Relaxed structures from a DFT study of TiI2 adsorbed on N/Ti-terminated TiN(100)

They can include metastable forms and reference structures, such as a clean host or a free molecule. Learned potentials proposed many of the starting structures, and made any amorphous part.

A slab (I2N48Ti49), relaxed in rev-vdW-DF2 with the first 48 atoms held:
99
Lattice="10.7848 0 0 -4.148 9.9552 0 0 0 22.5" pbc="T T F"
N 0.01 0 6
Ti 2.084 0.415 6
N 4.158 0.83 6
Ti 6.232 1.244 6
N 8.306 1.659 6
Ti -0.405 2.074 6
N 1.669 2.489 6
Ti 3.743 2.904 6
N 5.817 3.318 6
Ti 7.891 3.733 6
N -0.82 4.148 6
Ti 1.254 4.563 6
N 3.328 4.978 6
Ti 5.402 5.392 6
N 7.476 5.807 6
Ti -1.234 6.222 6
N 0.84 6.637 6
Ti 2.914 7.052 6
N 4.988 7.466 6
Ti 7.062 7.881 6
N -1.649 8.296 6
Ti 0.425 8.711 6
N 2.499 9.126 6
Ti 4.573 9.54 6
Ti 0.01 0 8.115
N 2.084 0.415 8.115
Ti 4.158 0.83 8.115
N 6.232 1.244 8.115
Ti 8.306 1.659 8.115
N -0.405 2.074 8.115
Ti 1.669 2.489 8.115
N 3.743 2.904 8.115
Ti 5.817 3.318 8.115
N 7.891 3.733 8.115
Ti -0.82 4.148 8.115
N 1.254 4.563 8.115
Ti 3.328 4.978 8.115
N 5.402 5.392 8.115
Ti 7.476 5.807 8.115
N -1.234 6.222 8.115
Ti 0.84 6.637 8.115
N 2.914 7.052 8.115
Ti 4.988 7.466 8.115
N 7.062 7.881 8.115
Ti -1.649 8.296 8.115
N 0.425 8.711 8.115
Ti 2.499 9.126 8.115
N 4.573 9.54 8.115
N 0.009 -0.001 10.243
Ti 2.095 0.419 10.221
Ti -0.416 2.07 10.221
N 1.67 2.49 10.243
Ti 3.766 2.886 10.229
N 5.817 3.311 10.246
Ti 7.878 3.716 10.228
N -0.821 4.148 10.241
Ti 1.257 4.558 10.209
N 3.328 4.977 10.237
Ti 5.405 5.371 10.223
N 7.478 5.808 10.238
Ti -1.234 6.222 10.211
N 0.838 6.636 10.238
Ti 2.91 7.072 10.222
N 4.989 7.467 10.237
Ti 7.059 7.886 10.209
N -1.648 8.296 10.241
Ti 0.438 8.728 10.228
N 2.499 9.133 10.247
Ti 4.55 9.558 10.229
N 4.162 0.83 10.258
Ti 6.232 1.244 10.346
N 8.302 1.659 10.258
Ti 1.661 2.503 12.235
Ti -0.816 4.166 12.233
Ti 3.309 4.985 12.226
Ti 7.492 5.818 12.23
Ti 0.824 6.626 12.231
Ti 5.007 7.458 12.226
Ti -1.652 8.278 12.233
Ti -4.13 9.941 12.235
Ti 4.077 0.81 12.312
Ti 8.387 1.679 12.313
Ti 5.798 3.413 12.314
N 5.398 5.425 12.347
N 2.918 7.019 12.347
Ti 2.518 9.03 12.313
N 2.075 0.411 12.392
N 6.232 1.244 12.42
N -0.396 2.078 12.392
N 3.72 2.913 12.354
N 7.908 3.756 12.357
N 1.252 4.562 12.376
N -1.234 6.222 12.381
N 7.064 7.882 12.376
N 0.408 8.688 12.357
N 4.596 9.53 12.354
Ti 6.234 1.244 14.313
I 5.743 3.644 15.333
I 2.577 8.799 15.333

A slab (I2N48Ti49, net moment 2.1 μB), relaxed in rev-vdW-DF2 with the first 48 atoms held:
99
Lattice="10.7848 0 0 -4.148 9.9552 0 0 0 22.5" pbc="T T F"
N 0.01 0 6
Ti 2.084 0.415 6
N 4.158 0.83 6
Ti 6.232 1.244 6
N 8.306 1.659 6
Ti -0.405 2.074 6
N 1.669 2.489 6
Ti 3.743 2.904 6
N 5.817 3.318 6
Ti 7.891 3.733 6
N -0.82 4.148 6
Ti 1.254 4.563 6
N 3.328 4.978 6
Ti 5.402 5.392 6
N 7.476 5.807 6
Ti -1.234 6.222 6
N 0.84 6.637 6
Ti 2.914 7.052 6
N 4.988 7.466 6
Ti 7.062 7.881 6
N -1.649 8.296 6
Ti 0.425 8.711 6
N 2.499 9.126 6
Ti 4.573 9.54 6
Ti 0.01 0 8.115
N 2.084 0.415 8.115
Ti 4.158 0.83 8.115
N 6.232 1.244 8.115
Ti 8.306 1.659 8.115
N -0.405 2.074 8.115
Ti 1.669 2.489 8.115
N 3.743 2.904 8.115
Ti 5.817 3.318 8.115
N 7.891 3.733 8.115
Ti -0.82 4.148 8.115
N 1.254 4.563 8.115
Ti 3.328 4.978 8.115
N 5.402 5.392 8.115
Ti 7.476 5.807 8.115
N -1.234 6.222 8.115
Ti 0.84 6.637 8.115
N 2.914 7.052 8.115
Ti 4.988 7.466 8.115
N 7.062 7.881 8.115
Ti -1.649 8.296 8.115
N 0.425 8.711 8.115
Ti 2.499 9.126 8.115
N 4.573 9.54 8.115
Ti 2.055 0.419 10.224
N 4.159 0.829 10.24
Ti 6.256 1.254 10.225
Ti 3.74 2.906 10.215
N 5.819 3.319 10.242
Ti 7.906 3.708 10.223
Ti 1.253 4.56 10.22
N 3.331 4.979 10.238
Ti 5.403 5.384 10.212
N 7.475 5.808 10.24
Ti -1.231 6.22 10.215
N 0.84 6.64 10.238
Ti 2.912 7.049 10.211
N 4.987 7.468 10.243
Ti 7.061 7.907 10.226
N -1.649 8.298 10.242
Ti 0.417 8.708 10.212
N 2.501 9.125 10.243
Ti 4.59 9.566 10.239
N 0.008 0.005 10.255
N 8.311 1.659 10.254
Ti -0.415 2.058 10.345
N 1.664 2.488 10.255
N -0.818 4.143 10.255
Ti 4.167 0.817 12.227
Ti 5.808 3.331 12.239
Ti 3.333 4.995 12.233
Ti 7.461 5.812 12.227
Ti 0.854 6.647 12.232
Ti 4.974 7.455 12.234
Ti -1.633 8.292 12.239
Ti 2.494 9.109 12.234
N 2.109 0.415 12.33
N 6.197 1.234 12.345
Ti 8.213 1.653 12.336
Ti 1.749 2.518 12.282
N 7.882 3.756 12.33
Ti -0.824 4.233 12.281
N 7.066 7.845 12.346
Ti -4.107 9.867 12.337
N -0.407 2.071 12.427
N 3.748 2.908 12.386
N 1.269 4.585 12.373
N 5.403 5.395 12.377
N -1.232 6.228 12.385
N 2.914 7.052 12.38
N 0.426 8.713 12.377
N 4.555 9.514 12.376
Ti -0.465 1.984 14.337
I 7.811 2.104 15.334
I -3.536 9.669 15.333
